Relaxed structures: Zr10Ga6C

One point defect at a time was put into Zr10Ga6C: Zr vacancy (site 1 of 3); Zr vacancy (site 2 of 3); B interstitial. The perfect cell has 34 atoms. Its lattice was held, and the atoms relaxed.

Zr10Ga6C (P-31m), relaxed in PBEsol:
{"group": "P-31m", "cell": {"a": 8.085, "c": 5.581}, "sites": [["C", "1a", 0, 0, 0], ["Ga", "6k", 0, 0.395, 0.2552], ["Zr", "2c", "1/3", "2/3", 0], ["Zr", "2d", "1/3", "2/3", 0.5], ["Zr", "6k", 0, 0.2337, 0.7599]]}

A neutral Zr vacancy (site 1 of 3) in Zr10Ga6C (P-31m), 34-atom cell, relaxed in r2SCAN:
{"group": "P312", "cell": {"a": 8.115, "c": 11.47}, "sites": [["C", "1a", 0, 0, 0], ["C", "1b", 0, 0, 0.5], ["Ga", "6l", 0.0053, 0.4007, 0.3702], ["Ga", "6l", 0.4009, 0.003, 0.8761], ["Zr", "1d", "1/3", "2/3", 0.5], ["Zr", "1e", "2/3", "1/3", 0], ["Zr", "1f", "2/3", "1/3", 0.5], ["Zr", "2h", "1/3", "2/3", 0.2294], ["Zr", "2i", "2/3", "1/3", 0.2505], ["Zr", "6l", 0, 0.2343, 0.6192], ["Zr", "6l", 0.2347, 0.0023, 0.1185]]}

A neutral Zr vacancy (site 1 of 3) in Zr10Ga6C (P-31m), 34-atom cell, relaxed in PBEsol:
{"group": "P312", "cell": {"a": 8.085, "c": 11.163}, "sites": [["C", "1a", 0, 0, 0], ["C", "1b", 0, 0, 0.5], ["Ga", "6l", 0.0056, 0.4004, 0.3693], ["Ga", "6l", 0.3996, 0.0021, 0.8774], ["Zr", "1d", "1/3", "2/3", 0.5], ["Zr", "1e", "2/3", "1/3", 0], ["Zr", "1f", "2/3", "1/3", 0.5], ["Zr", "2h", "1/3", "2/3", 0.2271], ["Zr", "2i", "2/3", "1/3", 0.2486], ["Zr", "6l", 0.0001, 0.2342, 0.6202], ["Zr", "6l", 0.2336, 0.0017, 0.1194]]}

A neutral Zr vacancy (site 2 of 3) in Zr10Ga6C (P-31m), 34-atom cell, relaxed in r2SCAN:
{"group": "P312", "cell": {"a": 8.115, "c": 11.47}, "sites": [["C", "2g", 0, 0, 0.247], ["Ga", "6l", 0.0011, 0.4001, 0.1172], ["Ga", "6l", 0.0029, 0.3994, 0.6264], ["Zr", "1d", "1/3", "2/3", 0.5], ["Zr", "1e", "2/3", "1/3", 0], ["Zr", "1f", "2/3", "1/3", 0.5], ["Zr", "2h", "1/3", "2/3", 0.2339], ["Zr", "2i", "2/3", "1/3", 0.2482], ["Zr", "6l", 0.0008, 0.2357, 0.3674], ["Zr", "6l", 0.2328, 0.0034, 0.8715]]}

A neutral Zr vacancy (site 2 of 3) in Zr10Ga6C (P-31m), 34-atom cell, relaxed in PBEsol:
{"group": "P312", "cell": {"a": 8.085, "c": 11.163}, "sites": [["C", "2g", 0, 0, 0.2479], ["Ga", "6l", 0.0031, 0.3992, 0.6269], ["Ga", "6l", 0.0037, 0.4006, 0.1138], ["Zr", "1d", "1/3", "2/3", 0.5], ["Zr", "1e", "2/3", "1/3", 0], ["Zr", "1f", "2/3", "1/3", 0.5], ["Zr", "2h", "1/3", "2/3", 0.2318], ["Zr", "2i", "2/3", "1/3", 0.2456], ["Zr", "6l", 0.0007, 0.2364, 0.3681], ["Zr", "6l", 0.2314, 0.0031, 0.8716]]}

A neutral B interstitial in Zr10Ga6C (P-31m), 34-atom cell, relaxed in r2SCAN:
{"group": "P-31m", "cell": {"a": 8.115, "c": 11.47}, "sites": [["B", "1a", 0, 0, 0], ["C", "2e", 0, 0, 0.2577], ["Ga", "6k", 0, 0.3967, 0.1237], ["Ga", "6k", 0, 0.3968, 0.623], ["Zr", "2c", "1/3", "2/3", 0], ["Zr", "2d", "1/3", "2/3", 0.5], ["Zr", "4h", "1/3", "2/3", 0.2503], ["Zr", "6k", 0, 0.2312, 0.8729], ["Zr", "6k", 0, 0.2336, 0.3676]]}

A neutral B interstitial in Zr10Ga6C (P-31m), 34-atom cell, relaxed in PBEsol:
{"group": "P-31m", "cell": {"a": 8.085, "c": 11.163}, "sites": [["B", "1a", 0, 0, 0], ["C", "2e", 0, 0, 0.2565], ["Ga", "6k", 0, 0.3942, 0.1234], ["Ga", "6k", 0, 0.3954, 0.622], ["Zr", "2c", "1/3", "2/3", 0], ["Zr", "2d", "1/3", "2/3", 0.5], ["Zr", "4h", "1/3", "2/3", 0.2496], ["Zr", "6k", 0, 0.2328, 0.8729], ["Zr", "6k", 0, 0.234, 0.3685]]}
